Relaxed surfaces of ZrNbB2 (Amm2)

Miller indices refer to the conventional cell with roughly a = 3.2 Å, b = 3.4 Å, c = 9.2 Å. A slab's termination, or an adsorbate's site, needn't be the most stable one. Unless it was free, the lattice is the bulk crystal's, which may come from another functional.

A (010) slab (10 B, 5 Nb and 5 Zr atoms), relaxed in RPBE:
20
Lattice="3.2049 0 0 0 9.2148 0 0 0 21.8619" pbc="T T F"
Zr 0 9.106 7.479
Nb 1.602 6.633 7.622
B 0 2.787 7.738
B 1.602 3.552 7.669
Nb 1.602 1.894 9.218
Zr 0 4.664 9.202
B 0 7.351 9.224
B 1.602 8.357 9.207
B 0 2.732 10.931
B 1.602 3.644 10.931
Nb 1.602 6.619 10.931
Zr 0 9.203 10.931
Nb 1.602 1.894 12.644
B 0 7.351 12.638
Zr 0 4.664 12.66
B 1.602 8.357 12.655
B 0 2.787 14.124
B 1.602 3.552 14.192
Nb 1.602 6.633 14.24
Zr 0 9.106 14.383

A (010) slab with O added as an adsorbate (20 B, 10 Nb, 1 O and 10 Zr atoms), relaxed in RPBE with the first 24 atoms held:
41
Lattice="6.4098 0 0 0 9.2148 0 0 0 21.8619" pbc="T T F"
Zr 0 9.106 6.229
Zr 3.205 9.106 6.229
B 1.602 3.552 6.419
B 4.807 3.552 6.419
Nb 1.602 6.633 6.372
Nb 4.807 6.633 6.372
B 0 2.787 6.488
B 3.205 2.787 6.488
Nb 1.602 1.894 7.968
Nb 4.807 1.894 7.968
Zr 0 4.664 7.952
Zr 3.205 4.664 7.952
B 0 7.351 7.974
B 3.205 7.351 7.974
B 1.602 8.357 7.957
B 4.807 8.357 7.957
B 0 2.732 9.681
B 3.205 2.732 9.681
B 1.602 3.644 9.681
B 4.807 3.644 9.681
Nb 1.602 6.619 9.681
Nb 4.807 6.619 9.681
Zr 0 9.203 9.681
Zr 3.205 9.203 9.681
Nb 1.602 1.903 11.389
Nb 4.807 1.9 11.383
Zr -0.001 4.659 11.397
Zr 3.205 4.659 11.397
B 3.207 7.352 11.405
B 6.408 7.352 11.405
B 1.602 8.347 11.398
B 4.807 8.353 11.431
B 0 2.785 12.867
B 3.205 2.785 12.867
B 1.602 3.598 12.94
B 4.807 3.573 12.922
Nb 4.808 6.565 12.936
Nb 1.603 6.667 13.058
Zr 0.037 9.131 13.172
Zr 3.168 9.13 13.173
O 1.602 8.322 14.345

A (010) slab with O added as an adsorbate (20 B, 10 Nb, 1 O and 10 Zr atoms), relaxed in RPBE with the first 24 atoms held:
41
Lattice="6.4098 0 0 0 9.2148 0 0 0 21.8619" pbc="T T F"
Zr 0 9.106 6.229
Zr 3.205 9.106 6.229
B 1.602 3.552 6.419
B 4.807 3.552 6.419
Nb 1.602 6.633 6.372
Nb 4.807 6.633 6.372
B 0 2.787 6.488
B 3.205 2.787 6.488
Nb 1.602 1.894 7.968
Nb 4.807 1.894 7.968
Zr 0 4.664 7.952
Zr 3.205 4.664 7.952
B 0 7.351 7.974
B 3.205 7.351 7.974
B 1.602 8.357 7.957
B 4.807 8.357 7.957
B 0 2.732 9.681
B 3.205 2.732 9.681
B 1.602 3.644 9.681
B 4.807 3.644 9.681
Nb 1.602 6.619 9.681
Nb 4.807 6.619 9.681
Zr 0 9.203 9.681
Zr 3.205 9.203 9.681
Nb 1.6 1.897 11.388
Nb 4.81 1.897 11.388
Zr 0 4.651 11.411
Zr 3.205 4.654 11.428
B 0 7.346 11.365
B 3.205 7.353 11.42
B 1.604 8.346 11.41
B 4.806 8.346 11.41
B 0 2.765 12.895
B 3.205 2.789 12.881
B 1.604 3.545 12.945
B 4.806 3.545 12.945
Nb 1.557 6.64 13.034
Nb 4.853 6.64 13.034
Zr 3.205 9.178 13.076
Zr 0 9.091 13.169
O 0 7.222 14.273
